Relaxed structures from a DFT study of these cases:
- the reaction Zr(C2H5)* + F* + C2H6(g) → Zr(C2H5)2* + HF(g) at a top Zr atom (originally bonded to already come out onto the surface, 6.4 Å from its site, and has 6 F) on fluorinated monoclinic ZrO2(-111), with 18.0 F per nm²
- the reaction Zr(C2H5)2* + 2 F* → Zr vacancy + ZrF2(C2H5)2(g) at a top Zr atom (originally bonded to already come out onto the surface, 6.4 Å from its site, and has 6 F) on fluorinated monoclinic ZrO2(-111), with 18.0 F per nm²
- the reaction Zr* + 4 F* → Zr vacancy + ZrF4(g) at a top Zr atom (originally bonded to already come out onto the surface, 6.4 Å from its site, and has 6 F) on fluorinated monoclinic ZrO2(-111), with 18.0 F per nm²
- the reaction Zr* + 4 F* + 2 C2H6(g) → Zr vacancy + ZrF2(C2H5)2(g) + 2 HF(g) at a top Zr atom (originally bonded to already come out onto the surface, 6.4 Å from its site, and has 6 F) on fluorinated monoclinic ZrO2(-111), with 18.0 F per nm²
- the reaction Zr(C2H5)* + F* + Zn(C2H5)2(g) → Zr(C2H5)2* + ZnF(C2H5)(g) at a top Zr atom (originally bonded to already come out onto the surface, 6.4 Å from its site, and has 6 F) on fluorinated monoclinic ZrO2(-111), with 18.0 F per nm²
- the reaction Zr* + 4 F* + 2 Zn(C2H5)2(g) → Zr vacancy + ZrF2(C2H5)2(g) + 2 ZnF(C2H5)(g) at a top Zr atom (originally bonded to already come out onto the surface, 6.4 Å from its site, and has 6 F) on fluorinated monoclinic ZrO2(-111), with 18.0 F per nm²
- a top Zr atom (originally bonded to already come out onto the surface, 6.4 Å from its site, and has 6 F) carrying 1 C2H5 (the surface has 1 F fewer) on fluorinated monoclinic ZrO2(-111), with 18.0 F per nm²
- a top Zr atom (originally bonded to already come out onto the surface, 6.4 Å from its site, and has 6 F) carrying 2 C2H5 (the surface has 2 F fewer) on fluorinated monoclinic ZrO2(-111), with 18.0 F per nm²

They can include metastable forms and reference structures, such as a clean host or a free molecule. Learned potentials proposed many of the starting structures, and made any amorphous part.

A slab (C4F46H10O48Zr36), relaxed in r2SCAN+rVV10 with the first 48 atoms held:
144
Lattice="11.9703 0 0 -4.9808 11.1149 0 0 0 30" pbc="T T F"
F 9.416 1.998 6.005
F 3.769 5.708 6.004
F -1.879 9.416 6
F 6.556 1.361 6.582
F 0.907 5.067 6.582
F 7.224 8.771 6.582
F 2.499 2.951 6.812
F 8.819 6.657 6.812
F 3.168 10.36 6.813
F -0.054 2.424 6.918
F 6.268 6.127 6.92
F 0.618 9.832 6.919
F 1.662 0.015 7.116
F 7.983 3.722 7.116
F 2.332 7.427 7.116
F 10.669 0.321 7.457
F 5.018 4.027 7.457
F -0.633 7.733 7.457
Zr 9.733 2.516 7.792
Zr 4.082 6.221 7.793
Zr -1.568 9.925 7.79
O 4.276 0.652 7.855
O -1.375 4.358 7.854
O 4.945 8.062 7.856
Zr 6.382 0.217 8.083
Zr 0.73 3.923 8.081
Zr 7.05 7.628 8.082
Zr 3.832 2.529 8.253
Zr -1.818 6.235 8.253
Zr 4.502 9.94 8.254
F 8.421 0.907 8.529
F 2.77 4.612 8.528
F -2.88 8.319 8.529
Zr 0.496 0.382 8.725
Zr 6.815 4.087 8.724
Zr 1.165 7.793 8.724
F 1.828 2.098 8.913
F 8.149 5.802 8.914
F 2.499 9.507 8.915
O 5.924 2.207 8.965
O 0.273 5.912 8.964
O 6.593 9.617 8.966
O -0.662 2.122 9.224
O 5.658 5.827 9.225
O 0.008 9.533 9.225
O 8.57 3.279 9.473
O 2.92 6.984 9.473
O -2.73 10.69 9.473
O 3.826 2.972 10.216
O -1.801 6.611 10.204
O 4.534 10.395 10.184
O 6.611 0.251 10.501
O 0.99 3.916 10.545
O 7.355 7.661 10.502
O 0.235 0.277 10.815
O 6.543 4.017 10.833
O 0.888 7.698 10.843
Zr 5.482 2.052 11.15
Zr -0.054 5.698 11.137
Zr 6.233 9.42 11.128
O 4.926 7.875 11.206
Zr 6.035 6.082 11.316
O 4.214 0.469 11.351
Zr -0.314 2.286 11.351
Zr 0.377 9.782 11.362
O 9.652 1.745 11.531
Zr 8.603 3.581 11.521
O -1.357 4.108 11.509
Zr 2.965 7.244 11.533
O 4.093 5.444 11.565
O -1.583 9.16 11.586
Zr -2.713 10.963 11.569
Zr 8.393 0.152 11.671
Zr -2.858 7.577 11.729
Zr 2.79 3.875 11.834
O 8.114 5.638 12.021
O 2.44 9.346 11.998
O 1.75 1.948 12.101
O 7.262 1.993 12.309
O 1.712 5.667 12.355
O -3.995 9.383 12.392
O -1.143 6.625 12.643
O 5.153 10.314 12.66
O 4.501 2.947 12.769
O -0.418 1.464 13.375
O 6.093 6.448 13.373
O 0.514 10.189 13.428
O 3.455 7.631 13.543
O 8.623 3.745 13.672
O -2.428 11.079 13.744
O 8.116 0.118 13.837
O -3.176 7.373 13.873
O 2.321 3.661 13.995
F 0.899 7.557 13.978
Zr 7.776 5.579 14.145
Zr 2.292 9.254 14.129
Zr 1.405 1.741 14.235
F 0.011 5.009 14.282
Zr 7.694 2.11 14.399
Zr 10.363 0.035 14.469
F 6.357 3.89 14.486
Zr -1.124 6.854 14.615
F 6.385 8.866 14.588
F 5.675 1.458 14.712
Zr -3.403 9.289 14.741
Zr 4.319 3.435 14.845
O 4.007 5.408 14.873
Zr 1.907 5.689 14.874
O -1.34 8.816 14.904
Zr 4.918 7.26 15.052
F -4.581 11.02 15.128
O 9.503 1.698 15.201
F 4.118 9.448 15.241
Zr -0.615 10.771 15.193
F 3.271 1.698 15.397
F -2.496 5.576 15.49
F 0.517 2.378 15.828
F 6.676 6.121 15.762
F 2.689 7.421 15.799
F 1.209 9.723 15.787
F 0.251 6.563 16.105
F -2.442 10.528 16.201
F 8.24 8.306 16.346
F 2.026 4.622 16.445
F 7.583 2.507 16.475
F 4.92 3.357 16.651
F 5.486 11.111 16.676
F 4.852 0.284 16.93
F 5.036 7.621 16.911
Zr 9.33 1.622 17.309
H -0.633 3.52 17.755
H 2.152 11.026 17.864
C 7.958 0.334 18.435
C 10.59 3.057 18.401
H 0.143 1.533 18.821
H 6.544 1.884 19.038
H 10.132 3.806 19.043
H 3.465 10.665 19.015
H 10.498 0.939 19.129
H 8.183 2.465 19.059
C -0.831 1.865 19.182
C 7.556 1.547 19.259
H 7.68 1.411 20.333
H -0.777 2.036 20.257

A slab (C4F46H10O48Zr36), relaxed in r2SCAN+rVV10 with the first 48 atoms held:
144
Lattice="11.9703 0 0 -4.9808 11.1149 0 0 0 30" pbc="T T F"
F 9.416 1.998 6.005
F 3.769 5.708 6.004
F -1.879 9.416 6
F 6.556 1.361 6.582
F 0.907 5.067 6.582
F 7.224 8.771 6.582
F 2.499 2.951 6.812
F 8.819 6.657 6.812
F 3.168 10.36 6.813
F -0.054 2.424 6.918
F 6.268 6.127 6.92
F 0.618 9.832 6.919
F 1.662 0.015 7.116
F 7.983 3.722 7.116
F 2.332 7.427 7.116
F 10.669 0.321 7.457
F 5.018 4.027 7.457
F -0.633 7.733 7.457
Zr 9.733 2.516 7.792
Zr 4.082 6.221 7.793
Zr -1.568 9.925 7.79
O 4.276 0.652 7.855
O -1.375 4.358 7.854
O 4.945 8.062 7.856
Zr 6.382 0.217 8.083
Zr 0.73 3.923 8.081
Zr 7.05 7.628 8.082
Zr 3.832 2.529 8.253
Zr -1.818 6.235 8.253
Zr 4.502 9.94 8.254
F 8.421 0.907 8.529
F 2.77 4.612 8.528
F -2.88 8.319 8.529
Zr 0.496 0.382 8.725
Zr 6.815 4.087 8.724
Zr 1.165 7.793 8.724
F 1.828 2.098 8.913
F 8.149 5.802 8.914
F 2.499 9.507 8.915
O 5.924 2.207 8.965
O 0.273 5.912 8.964
O 6.593 9.617 8.966
O -0.662 2.122 9.224
O 5.658 5.827 9.225
O 0.008 9.533 9.225
O 8.57 3.279 9.473
O 2.92 6.984 9.473
O -2.73 10.69 9.473
O 3.829 2.972 10.219
O -1.798 6.613 10.202
O 4.529 10.398 10.185
O 6.616 0.256 10.51
O 0.997 3.919 10.55
O 7.351 7.666 10.496
O 0.237 0.275 10.808
O 6.539 4.012 10.836
O 0.892 7.697 10.846
Zr -0.053 5.699 11.136
Zr 6.231 9.422 11.123
Zr 5.486 2.051 11.156
O 4.922 7.874 11.206
O 4.216 0.467 11.34
Zr -0.317 2.284 11.344
Zr 6.034 6.083 11.316
Zr 0.377 9.783 11.367
O 9.649 1.747 11.53
Zr 8.601 3.587 11.522
O -1.355 4.11 11.502
Zr 2.966 7.249 11.538
O 4.089 5.442 11.571
O -1.581 9.16 11.594
Zr -2.711 10.963 11.566
Zr 8.392 0.155 11.687
Zr -2.863 7.575 11.723
Zr 2.789 3.87 11.835
O 8.104 5.652 12.006
O 2.437 9.348 12.011
O 1.763 1.944 12.101
O 7.262 1.994 12.336
O 1.711 5.666 12.375
O -3.996 9.384 12.393
O -1.142 6.625 12.638
O 5.14 10.299 12.654
O 4.484 2.924 12.781
O -0.378 1.423 13.32
O 6.084 6.45 13.374
O 0.514 10.206 13.432
O 8.606 3.783 13.638
O 3.446 7.632 13.555
O -2.423 11.101 13.742
O 8.105 0.114 13.872
O -3.177 7.363 13.863
O 2.293 3.645 13.996
F 0.893 7.563 13.967
Zr 2.285 9.266 14.146
Zr 1.388 1.734 14.217
Zr 7.763 5.579 14.153
F -0.005 5.002 14.288
Zr 7.704 2.142 14.421
F 6.33 3.888 14.43
Zr 10.343 0.016 14.464
Zr -1.129 6.856 14.605
F 6.383 8.838 14.591
Zr -3.412 9.274 14.733
F 5.692 1.464 14.78
Zr 4.307 3.424 14.849
Zr 1.903 5.7 14.84
O 3.992 5.394 14.868
O -1.349 8.82 14.883
O 9.594 1.779 14.962
Zr 4.911 7.25 15.061
F -4.577 10.997 15.076
Zr -0.633 10.767 15.196
F 4.13 9.453 15.265
F 3.227 1.714 15.438
F -2.489 5.573 15.486
F 0.268 2.322 15.8
F 6.647 6.093 15.768
F 2.69 7.408 15.808
F 1.168 9.687 15.791
F 0.258 6.577 16.089
F -2.472 10.514 16.192
F 8.041 3.047 16.326
F 8.25 8.26 16.323
F 1.986 4.591 16.404
F 10.55 0.235 16.612
F 4.983 3.347 16.629
F 4.795 0.252 16.944
F 5.04 7.63 16.915
H 7.362 0.687 16.958
Zr 9.987 2.276 16.974
H -0.384 4.66 17.42
H 3.381 10.525 17.669
C 7.819 0.328 17.896
C -0.967 3.924 17.966
H 0.938 2.954 18.375
H 6.957 0.068 18.515
C 8.731 1.372 18.536
H -0.375 1.821 18.46
H -1.681 4.421 18.631
C -0.103 2.895 18.684
H 8.147 2.201 18.96
H 9.314 0.931 19.352
H -0.176 2.929 19.77

A slab (C4F46H10O48Zr36), relaxed in r2SCAN+rVV10 with the first 48 atoms held:
144
Lattice="11.9703 0 0 -4.9808 11.1149 0 0 0 30" pbc="T T F"
F 9.416 1.998 6.005
F 3.769 5.708 6.004
F -1.879 9.416 6
F 6.556 1.361 6.582
F 0.907 5.067 6.582
F 7.224 8.771 6.582
F 2.499 2.951 6.812
F 8.819 6.657 6.812
F 3.168 10.36 6.813
F -0.054 2.424 6.918
F 6.268 6.127 6.92
F 0.618 9.832 6.919
F 1.662 0.015 7.116
F 7.983 3.722 7.116
F 2.332 7.427 7.116
F 10.669 0.321 7.457
F 5.018 4.027 7.457
F -0.633 7.733 7.457
Zr 9.733 2.516 7.792
Zr 4.082 6.221 7.793
Zr -1.568 9.925 7.79
O 4.276 0.652 7.855
O -1.375 4.358 7.854
O 4.945 8.062 7.856
Zr 6.382 0.217 8.083
Zr 0.73 3.923 8.081
Zr 7.05 7.628 8.082
Zr 3.832 2.529 8.253
Zr -1.818 6.235 8.253
Zr 4.502 9.94 8.254
F 8.421 0.907 8.529
F 2.77 4.612 8.528
F -2.88 8.319 8.529
Zr 0.496 0.382 8.725
Zr 6.815 4.087 8.724
Zr 1.165 7.793 8.724
F 1.828 2.098 8.913
F 8.149 5.802 8.914
F 2.499 9.507 8.915
O 5.924 2.207 8.965
O 0.273 5.912 8.964
O 6.593 9.617 8.966
O -0.662 2.122 9.224
O 5.658 5.827 9.225
O 0.008 9.533 9.225
O 8.57 3.279 9.473
O 2.92 6.984 9.473
O -2.73 10.69 9.473
O 3.849 2.976 10.219
O -1.789 6.651 10.197
O 4.52 10.375 10.198
O 6.647 0.258 10.514
O 7.336 7.659 10.493
O 1.023 3.944 10.565
O 0.23 0.281 10.841
O 6.549 3.999 10.844
O 0.894 7.691 10.848
Zr -0.06 5.715 11.145
Zr 6.233 9.428 11.124
Zr 5.514 2.042 11.152
O 4.238 0.461 11.31
Zr -0.266 2.345 11.348
Zr 6.033 6.076 11.323
O 4.924 7.879 11.268
Zr 0.375 9.783 11.344
O -1.389 4.16 11.369
O 9.666 1.741 11.529
Zr 8.623 3.568 11.519
O 4.084 5.44 11.565
Zr 2.966 7.24 11.552
O -1.58 9.146 11.589
Zr -2.697 10.963 11.556
Zr 8.422 0.153 11.713
Zr -2.867 7.567 11.721
Zr 2.803 3.855 11.835
O 1.853 1.891 12.037
O 8.092 5.642 12.024
O 2.41 9.339 12.025
O 7.279 1.953 12.381
O 1.71 5.662 12.407
O -4.009 9.349 12.391
O -1.173 6.618 12.661
O 5.179 10.36 12.688
O 4.526 2.917 12.783
O -0.301 2.253 13.332
O 6.043 6.376 13.401
O 0.427 10.155 13.433
O 3.417 7.644 13.6
O 8.647 3.75 13.658
O -2.421 11.085 13.701
O 8.043 0.007 13.929
O -3.225 7.365 13.877
O 2.315 3.622 13.987
F 0.828 7.518 14
Zr 2.141 9.212 14.146
Zr 1.344 1.781 14.184
Zr 7.752 5.55 14.153
F -0.078 4.992 14.307
Zr 7.776 2.106 14.453
F 6.385 3.829 14.499
F -4.804 11.037 14.452
Zr -1.191 6.868 14.633
F 6.194 8.802 14.637
Zr 5.084 10.766 14.65
Zr -3.517 9.306 14.664
F 5.744 1.412 14.83
Zr 4.346 3.359 14.839
O 9.665 1.575 14.947
O 3.949 5.308 14.889
Zr 1.829 5.607 14.855
O -1.461 8.836 14.966
Zr 4.833 7.114 15.113
Zr -0.742 10.762 15.181
F 3.25 1.697 15.402
F 9.434 5.587 15.516
F 3.88 9.324 15.49
F 6.633 6.051 15.782
F 1.078 9.68 15.807
F 2.631 7.225 15.869
F 0.328 2.087 15.969
F 0.177 6.556 16.116
F -2.763 10.654 16.073
F 8.23 2.97 16.335
F 8.064 8.362 16.28
F 1.862 4.479 16.401
F 4.991 3.31 16.637
F 5.77 11.108 16.581
Zr 10.217 2.177 16.896
F 4.586 0.138 16.982
F 4.992 7.531 16.958
H 7.326 0.784 17.138
H -0.429 4.718 17.39
H 3.344 10.489 17.568
C 7.915 0.314 17.94
C -0.987 3.946 17.908
C 9.017 1.223 18.484
H -0.271 1.919 18.533
H 0.953 3.151 18.495
H -1.8 4.389 18.491
H 7.168 0.053 18.695
C -0.102 3.021 18.73
H 8.583 2.081 19.02
H 9.639 0.676 19.199
H -0.263 3.084 19.806

A slab (C4F46H10O48Zr36), relaxed in r2SCAN+rVV10 with the first 48 atoms held:
144
Lattice="11.9703 0 0 -4.9808 11.1149 0 0 0 30" pbc="T T F"
F 9.416 1.998 6.005
F 3.769 5.708 6.004
F -1.879 9.416 6
F 6.556 1.361 6.582
F 0.907 5.067 6.582
F 7.224 8.771 6.582
F 2.499 2.951 6.812
F 8.819 6.657 6.812
F 3.168 10.36 6.813
F -0.054 2.424 6.918
F 6.268 6.127 6.92
F 0.618 9.832 6.919
F 1.662 0.015 7.116
F 7.983 3.722 7.116
F 2.332 7.427 7.116
F 10.669 0.321 7.457
F 5.018 4.027 7.457
F -0.633 7.733 7.457
Zr 9.733 2.516 7.792
Zr 4.082 6.221 7.793
Zr -1.568 9.925 7.79
O 4.276 0.652 7.855
O -1.375 4.358 7.854
O 4.945 8.062 7.856
Zr 6.382 0.217 8.083
Zr 0.73 3.923 8.081
Zr 7.05 7.628 8.082
Zr 3.832 2.529 8.253
Zr -1.818 6.235 8.253
Zr 4.502 9.94 8.254
F 8.421 0.907 8.529
F 2.77 4.612 8.528
F -2.88 8.319 8.529
Zr 0.496 0.382 8.725
Zr 6.815 4.087 8.724
Zr 1.165 7.793 8.724
F 1.828 2.098 8.913
F 8.149 5.802 8.914
F 2.499 9.507 8.915
O 5.924 2.207 8.965
O 0.273 5.912 8.964
O 6.593 9.617 8.966
O -0.662 2.122 9.224
O 5.658 5.827 9.225
O 0.008 9.533 9.225
O 8.57 3.279 9.473
O 2.92 6.984 9.473
O -2.73 10.69 9.473
O 3.842 2.938 10.214
O -1.807 6.655 10.2
O 4.521 10.406 10.201
O 1.008 3.934 10.545
O 7.338 7.628 10.546
O 6.664 0.237 10.557
O 0.232 0.314 10.82
O 6.554 4.003 10.824
O 0.899 7.708 10.845
Zr 6.201 9.439 11.149
Zr 5.548 2.029 11.161
Zr -0.105 5.738 11.167
Zr -0.261 2.362 11.279
O -1.403 4.151 11.334
Zr 6.042 6.072 11.343
O 4.916 7.867 11.255
O 4.248 0.459 11.351
Zr 0.415 9.773 11.355
Zr 8.615 3.536 11.485
Zr 2.969 7.254 11.52
Zr -2.683 10.964 11.524
O 9.756 1.751 11.615
O 4.08 5.437 11.559
O -1.571 9.153 11.589
Zr 8.463 0.147 11.815
Zr 2.825 3.853 11.818
Zr -2.846 7.562 11.776
O 1.765 1.891 12.099
O 8.099 5.562 12.103
O 2.494 9.31 12.063
O -3.982 9.409 12.319
O 7.344 1.997 12.354
O 1.683 5.67 12.365
O 4.545 2.941 12.725
O -1.191 6.599 12.683
O 5.172 10.303 12.702
F -0.208 2.746 13.374
O 6.05 6.436 13.398
O 0.52 10.102 13.395
O 3.306 7.43 13.615
F 8.806 3.718 13.696
O -2.357 11.099 13.753
O 2.457 3.726 13.947
O -3.28 7.447 13.926
O 8.094 0.019 14
F 0.769 7.583 14.061
Zr 1.445 1.786 14.237
Zr 7.685 5.543 14.197
Zr 2.209 9.184 14.201
O 0.202 0.204 14.378
F 0.054 5.24 14.542
Zr -3.529 9.475 14.515
Zr 2.061 5.76 14.582
F 9.766 1.745 14.737
Zr 7.571 2.042 14.658
O 6.539 3.893 14.701
F 6.324 8.853 14.671
O 5.662 1.459 14.826
Zr 4.545 3.355 14.805
Zr -1.24 6.987 14.758
Zr 5.258 10.907 14.769
O -1.533 8.987 14.909
O 4.108 5.374 14.964
Zr -0.567 10.886 15.053
Zr 4.906 7.196 15.165
F 3.265 1.651 15.291
F 4.037 9.225 15.329
F 9.392 5.541 15.443
F 6.817 6.458 15.807
F 2.481 7.422 15.814
F 1.19 9.898 15.819
F 1.037 2.53 16.03
F 1.836 4.939 16.4
F -0.344 6.975 16.447
F -3.778 9.657 16.387
F 7.871 1.911 16.521
F 5.492 10.881 16.647
F 3.981 3.406 16.737
F -1.032 10.876 16.889
F 4.834 7.323 17.043
H -1.177 2.879 17.123
Zr 1.977 3.447 18.025
C -1.118 2.757 18.21
H 0.396 1.194 18.304
H 10.034 2.086 18.491
H 0.509 5.675 18.633
C 0.246 2.225 18.654
H -1.332 3.731 18.657
H 2.204 5.911 19.006
C 1.358 5.22 19.16
F 3.236 2.79 19.278
H 0.313 2.188 19.75
C 1.072 5.028 20.646
H 0.183 4.412 20.803
H 1.902 4.536 21.156
H 0.896 5.982 21.153

A slab (C4F46H10O48Zr36), relaxed in r2SCAN+rVV10 with the first 48 atoms held:
144
Lattice="11.9703 0 0 -4.9808 11.1149 0 0 0 30" pbc="T T F"
F 9.416 1.998 6.005
F 3.769 5.708 6.004
F -1.879 9.416 6
F 6.556 1.361 6.582
F 0.907 5.067 6.582
F 7.224 8.771 6.582
F 2.499 2.951 6.812
F 8.819 6.657 6.812
F 3.168 10.36 6.813
F -0.054 2.424 6.918
F 6.268 6.127 6.92
F 0.618 9.832 6.919
F 1.662 0.015 7.116
F 7.983 3.722 7.116
F 2.332 7.427 7.116
F 10.669 0.321 7.457
F 5.018 4.027 7.457
F -0.633 7.733 7.457
Zr 9.733 2.516 7.792
Zr 4.082 6.221 7.793
Zr -1.568 9.925 7.79
O 4.276 0.652 7.855
O -1.375 4.358 7.854
O 4.945 8.062 7.856
Zr 6.382 0.217 8.083
Zr 0.73 3.923 8.081
Zr 7.05 7.628 8.082
Zr 3.832 2.529 8.253
Zr -1.818 6.235 8.253
Zr 4.502 9.94 8.254
F 8.421 0.907 8.529
F 2.77 4.612 8.528
F -2.88 8.319 8.529
Zr 0.496 0.382 8.725
Zr 6.815 4.087 8.724
Zr 1.165 7.793 8.724
F 1.828 2.098 8.913
F 8.149 5.802 8.914
F 2.499 9.507 8.915
O 5.924 2.207 8.965
O 0.273 5.912 8.964
O 6.593 9.617 8.966
O -0.662 2.122 9.224
O 5.658 5.827 9.225
O 0.008 9.533 9.225
O 8.57 3.279 9.473
O 2.92 6.984 9.473
O -2.73 10.69 9.473
O 3.84 2.936 10.202
O -1.819 6.64 10.212
O 4.524 10.389 10.196
O 6.676 0.23 10.531
O 0.99 3.938 10.523
O 7.329 7.631 10.562
O 0.225 0.303 10.83
O 6.556 4.002 10.816
O 0.89 7.699 10.844
Zr 5.573 2.003 11.102
Zr -0.121 5.74 11.158
Zr 6.218 9.438 11.156
O 4.265 0.469 11.311
Zr -0.264 2.344 11.304
O 4.912 7.861 11.29
O -1.401 4.15 11.382
Zr 6.022 6.066 11.351
Zr 0.39 9.771 11.364
Zr 8.614 3.539 11.489
O 4.046 5.429 11.544
Zr 2.96 7.244 11.523
O 9.745 1.747 11.597
O -1.577 9.151 11.57
Zr -2.687 10.981 11.56
Zr 8.459 0.141 11.787
Zr 2.761 3.846 11.766
Zr -2.866 7.589 11.792
O 1.762 1.904 12.089
O 8.082 5.57 12.114
O 2.472 9.296 12.051
O 7.336 1.991 12.344
O 1.646 5.663 12.374
O -3.968 9.408 12.359
O 4.586 3.014 12.645
O -1.162 6.646 12.711
O 5.146 10.294 12.677
F -0.174 2.684 13.381
O 5.978 6.34 13.425
O 0.46 10.054 13.412
O 3.251 7.376 13.649
O 2.75 0.088 13.663
F 8.782 3.715 13.694
O 2.461 3.705 13.897
O -3.268 7.449 13.915
O 3.077 11.099 13.943
Zr 7.656 5.537 14.203
Zr 2.166 9.204 14.166
O 0.182 0.131 14.252
Zr 1.472 1.701 14.337
F 0.774 7.522 14.297
F 9.737 1.688 14.613
Zr 7.568 1.989 14.648
Zr 4.584 3.316 14.574
F 0.002 5.169 14.555
Zr 2.078 5.69 14.586
F 6.24 8.799 14.579
O 5.604 1.438 14.696
Zr -1.284 7.014 14.723
Zr -3.572 9.5 14.663
Zr 5.234 10.86 14.718
O 6.566 3.834 14.761
O -1.511 8.978 15.013
O 4.092 5.251 15.131
Zr -0.651 10.904 15.187
Zr 4.847 7.158 15.256
F 3.976 9.226 15.339
F 9.376 5.559 15.419
F 3.299 1.983 15.526
F 6.731 6.336 15.83
F 1.156 9.818 15.808
F 0.615 2.498 15.911
F 2.656 7.231 15.925
F -2.868 11.054 15.936
F 8.065 8.671 16.339
F 7.814 1.405 16.431
F 1.631 4.928 16.411
F -0.48 6.557 16.544
F 5.733 10.755 16.549
F 10.064 3.32 16.633
F 4.472 0.119 17.044
F 4.957 7.509 17.098
Zr -0.374 4.361 17.17
H -2.653 6.807 17.92
H 8.519 5.241 18.073
H -0.117 1.324 18.243
H 1.766 3.012 18.243
C 9.204 5.935 18.57
C 0.796 3.262 18.693
C -1.428 5.268 18.898
C 0.057 1.983 19.098
H -0.743 5.985 19.373
H -0.918 2.198 19.544
H 8.692 6.291 19.47
H 0.996 3.9 19.56
H -1.578 4.464 19.627
H 0.622 1.403 19.833

A slab (C4F46H10O48Zr36), relaxed in r2SCAN+rVV10 with the first 48 atoms held:
144
Lattice="11.9703 0 0 -4.9808 11.1149 0 0 0 30" pbc="T T F"
F 9.416 1.998 6.005
F 3.769 5.708 6.004
F -1.879 9.416 6
F 6.556 1.361 6.582
F 0.907 5.067 6.582
F 7.224 8.771 6.582
F 2.499 2.951 6.812
F 8.819 6.657 6.812
F 3.168 10.36 6.813
F -0.054 2.424 6.918
F 6.268 6.127 6.92
F 0.618 9.832 6.919
F 1.662 0.015 7.116
F 7.983 3.722 7.116
F 2.332 7.427 7.116
F 10.669 0.321 7.457
F 5.018 4.027 7.457
F -0.633 7.733 7.457
Zr 9.733 2.516 7.792
Zr 4.082 6.221 7.793
Zr -1.568 9.925 7.79
O 4.276 0.652 7.855
O -1.375 4.358 7.854
O 4.945 8.062 7.856
Zr 6.382 0.217 8.083
Zr 0.73 3.923 8.081
Zr 7.05 7.628 8.082
Zr 3.832 2.529 8.253
Zr -1.818 6.235 8.253
Zr 4.502 9.94 8.254
F 8.421 0.907 8.529
F 2.77 4.612 8.528
F -2.88 8.319 8.529
Zr 0.496 0.382 8.725
Zr 6.815 4.087 8.724
Zr 1.165 7.793 8.724
F 1.828 2.098 8.913
F 8.149 5.802 8.914
F 2.499 9.507 8.915
O 5.924 2.207 8.965
O 0.273 5.912 8.964
O 6.593 9.617 8.966
O -0.662 2.122 9.224
O 5.658 5.827 9.225
O 0.008 9.533 9.225
O 8.57 3.279 9.473
O 2.92 6.984 9.473
O -2.73 10.69 9.473
O 3.827 2.947 10.224
O -1.798 6.656 10.197
O 4.532 10.404 10.185
O 6.648 0.267 10.545
O 7.346 7.627 10.518
O 1.014 3.917 10.558
O 0.233 0.311 10.812
O 6.553 3.999 10.829
O 0.888 7.697 10.841
Zr 6.218 9.413 11.103
Zr 5.514 2.055 11.179
Zr -0.063 5.725 11.155
O 4.929 7.858 11.215
O 4.236 0.457 11.344
Zr -0.268 2.354 11.281
O -1.398 4.159 11.329
Zr 0.401 9.772 11.35
Zr 6.035 6.064 11.354
Zr 8.617 3.552 11.486
Zr 2.966 7.244 11.55
Zr -2.688 10.976 11.523
O 9.739 1.75 11.592
O 4.093 5.43 11.587
O -1.58 9.16 11.613
Zr 8.425 0.161 11.745
Zr -2.866 7.562 11.745
Zr 2.809 3.862 11.876
O 2.456 9.331 11.995
O 8.098 5.577 12.098
O 1.745 1.863 12.154
O -3.981 9.406 12.306
O 7.335 2.007 12.393
O 1.705 5.671 12.362
O 4.491 2.906 12.744
O -1.182 6.635 12.658
O 5.181 10.285 12.655
F -0.233 2.711 13.351
O 6.066 6.447 13.415
O 0.508 10.105 13.399
O 3.47 7.648 13.57
F 8.873 3.746 13.652
O 2.657 0.011 13.843
O 8.129 0.009 13.868
O -3.265 7.458 13.896
O 2.36 3.676 14.006
F 0.856 7.557 13.972
O 0.194 0.125 14.244
Zr 7.692 5.512 14.219
Zr 2.239 9.215 14.158
Zr 1.403 1.777 14.292
F -0.049 5.086 14.334
O 6.496 3.87 14.461
Zr -3.51 9.462 14.499
F 9.847 1.713 14.615
Zr 7.542 2.04 14.629
Zr -1.183 7 14.632
Zr 5.243 10.801 14.601
F 6.305 8.851 14.701
O 5.666 1.429 14.843
Zr 4.507 3.374 14.867
Zr 1.852 5.625 14.913
O 3.991 5.358 14.973
O -1.502 8.95 14.967
Zr 4.848 7.159 15.133
Zr -0.55 10.889 15.09
F 4.023 9.33 15.449
F 3.153 1.754 15.504
F -2.509 5.662 15.452
F 6.78 6.353 15.819
F 2.599 7.364 15.803
F 1.187 9.826 15.808
F 0.244 2.272 15.925
F 8.521 3.33 16.122
F 0.15 6.674 16.125
F 8.136 0.963 16.257
F -3.786 9.711 16.365
F 10.719 0.21 16.546
F 1.826 4.574 16.48
F 4.936 3.345 16.73
Zr 10.149 2.262 16.914
F -0.973 10.844 16.935
H -0.735 4.586 17.015
F 4.91 7.467 17.006
C -0.975 3.999 17.918
H -0.004 3.794 18.382
H 9.068 4.916 18.412
H 9.026 0.536 18.665
C -1.9 4.796 18.834
C 9.6 1.449 18.861
H -1.517 5.802 19.03
H 11.588 0.593 19.164
H 8.92 2.168 19.339
C 10.831 1.16 19.717
H 9.955 4.298 19.799
H -0.67 2.079 20.07
H 10.583 0.558 20.596
